Relaxed structures: Pm-3m HoRh(110) on Fm-3m RbCl(110)

6 cells of HoRh(110) on 3 of RbCl(110), with [1-1-2] along [1-1-2]; the film is strained by −2.9% and −2.9% in the plane and +3.2% along its normal. The learned potential PET-MAD placed the film on the substrate, for up to three pairs of terminations. DFT then relaxed up to 6 Å on each side of the interface, with the rest of the substrate held and the rest of the film rigid, and the same atoms of each slab alone.

The interface (24 Cl, 30 Ho, 24 Rb and 30 Rh atoms), relaxed in r2SCAN+rVV10:
108
Lattice="4.634 6.5535 0 -9.268 6.5535 0 0 0 43.2" pbc="T T F"
Rb -2.323 3.276 6.867
Rb 2.311 3.276 6.867
Cl -6.942 6.552 6.86
Cl -2.308 6.552 6.86
Cl 2.326 6.552 6.86
Rb -2.323 9.83 6.867
Cl -4.637 3.28 9.051
Cl -0.003 3.28 9.051
Rb -9.263 6.558 9.082
Rb -4.629 6.558 9.082
Rb 0.005 6.558 9.082
Cl -4.637 9.834 9.051
Rb -2.317 3.277 11.428
Rb 2.317 3.277 11.428
Cl -6.951 6.553 11.428
Cl -2.317 6.553 11.428
Cl 2.317 6.553 11.428
Rb -2.317 9.83 11.428
Rb 0 0 13.745
Cl -4.634 3.277 13.745
Cl 0 3.277 13.745
Rb -4.634 6.553 13.745
Rb 0 6.553 13.745
Cl -4.634 9.83 13.745
Rb -2.317 3.277 16.062
Rb 2.317 3.277 16.062
Cl -6.951 6.553 16.062
Cl -2.317 6.553 16.062
Cl 2.317 6.553 16.062
Rb -2.317 9.83 16.062
Rb 0 0 18.379
Cl -4.634 3.277 18.379
Cl 0 3.277 18.379
Rb -4.634 6.553 18.379
Rb 0 6.553 18.379
Cl -4.634 9.83 18.379
Cl 2.239 6.545 20.575
Cl -6.996 6.565 20.626
Rb -6.809 9.877 20.6
Rb -2.313 3.229 20.8
Cl -2.403 6.53 20.814
Rb -2.277 9.855 20.804
Rb -0.278 0.214 23.014
Rb 0.014 5.945 23.004
Rb -5.071 7.281 23.081
Cl -4.426 10.312 23.109
Cl 1.042 3.01 23.32
Cl 1.666 8.63 23.851
Ho -4.376 10.7 25.941
Ho 1.763 3.159 26
Ho -1.301 2.1 26.168
Ho 0.291 7.587 26.227
Ho -5.974 5.34 26.342
Ho -2.825 6.475 26.319
Rh -8.294 6.965 26.44
Rh -3.63 3.821 26.53
Rh -0.511 4.85 26.503
Rh 2.603 5.859 26.459
Rh -5.204 8.058 26.49
Rh -2.044 9.176 26.493
Rh 0.24 2.608 28.679
Ho 1.053 5.325 28.701
Rh -4.382 5.896 28.74
Ho 4.125 6.4 28.676
Rh -1.281 6.99 28.729
Ho -6.733 7.563 28.717
Rh 1.812 8.078 28.678
Ho -3.628 8.654 28.722
Rh -5.926 10.249 28.679
Rh -2.829 11.35 28.721
Ho -2.04 4.248 28.753
Ho -0.512 9.7 28.765
Ho -1.286 2.061 31.172
Ho 1.804 3.153 31.172
Rh -3.603 3.699 31.172
Rh -0.513 4.791 31.172
Ho -5.92 5.337 31.172
Rh 2.576 5.883 31.172
Ho -2.83 6.429 31.172
Rh -8.237 6.976 31.172
Ho 0.259 7.522 31.172
Rh -5.147 8.068 31.172
Rh -2.058 9.16 31.172
Ho -4.375 10.798 31.172
Rh 0.261 2.604 33.742
Ho -2.055 4.243 33.651
Ho 1.034 5.335 33.651
Rh -4.373 5.881 33.742
Ho 4.123 6.427 33.651
Rh -1.284 6.973 33.742
Ho -6.689 7.52 33.651
Rh 1.805 8.065 33.742
Ho -3.6 8.612 33.651
Ho -0.51 9.704 33.651
Rh -5.918 10.25 33.742
Rh -2.829 11.342 33.742
Rh -3.598 3.696 35.934
Rh -0.508 4.788 35.934
Rh 2.581 5.88 35.934
Rh -8.232 6.972 35.934
Rh -5.142 8.065 35.934
Rh -2.053 9.157 35.934
Ho -1.283 2.059 36.241
Ho 1.807 3.151 36.241
Ho -5.917 5.335 36.241
Ho -2.827 6.428 36.241
Ho 0.262 7.52 36.241
Ho -4.372 10.797 36.241

The strained slab of Pm-3m HoRh(110) alone (30 Ho and 30 Rh atoms), relaxed in r2SCAN+rVV10:
60
Lattice="4.634 6.5535 0 -9.268 6.5535 0 0 0 24" pbc="T T F"
Ho -1.285 2.067 7.012
Ho 1.804 3.159 7.013
Ho -5.919 5.343 7.013
Ho -2.83 6.435 7.012
Ho 0.259 7.528 7.013
Ho -4.375 10.805 7.012
Rh -3.602 3.705 7.319
Rh -0.513 4.797 7.319
Rh 2.576 5.889 7.319
Rh -8.236 6.981 7.319
Rh -5.147 8.074 7.319
Rh -2.058 9.166 7.319
Rh 0.259 2.612 9.508
Rh -4.375 5.889 9.508
Rh -1.286 6.981 9.508
Rh 1.804 8.074 9.508
Rh -5.92 10.258 9.508
Rh -2.83 11.35 9.508
Ho -2.058 4.251 9.55
Ho 1.031 5.343 9.55
Ho 4.121 6.435 9.55
Ho -6.692 7.528 9.55
Ho -3.603 8.62 9.55
Ho -0.513 9.712 9.55
Ho -1.286 2.067 11.999
Ho 1.804 3.159 11.999
Rh -3.603 3.705 11.999
Rh -0.513 4.797 11.999
Ho -5.92 5.343 11.999
Rh 2.576 5.889 11.999
Ho -2.83 6.436 11.999
Rh -8.237 6.982 11.999
Ho 0.259 7.528 11.999
Rh -5.147 8.074 11.999
Rh -2.058 9.166 11.999
Ho -4.375 10.804 11.999
Ho -2.055 4.249 14.478
Ho 1.034 5.341 14.478
Ho 4.123 6.433 14.478
Ho -6.689 7.526 14.478
Ho -3.6 8.618 14.478
Ho -0.511 9.71 14.478
Rh 0.261 2.61 14.57
Rh -4.373 5.887 14.57
Rh -1.284 6.979 14.57
Rh 1.805 8.071 14.57
Rh -5.918 10.256 14.57
Rh -2.829 11.348 14.57
Rh -3.598 3.701 16.761
Rh -0.508 4.794 16.761
Rh 2.581 5.886 16.761
Rh -8.232 6.978 16.761
Rh -5.142 8.07 16.761
Rh -2.053 9.163 16.761
Ho -1.283 2.065 17.068
Ho 1.806 3.157 17.068
Ho -5.917 5.341 17.068
Ho -2.828 6.434 17.068
Ho 0.262 7.526 17.068
Ho -4.372 10.803 17.068
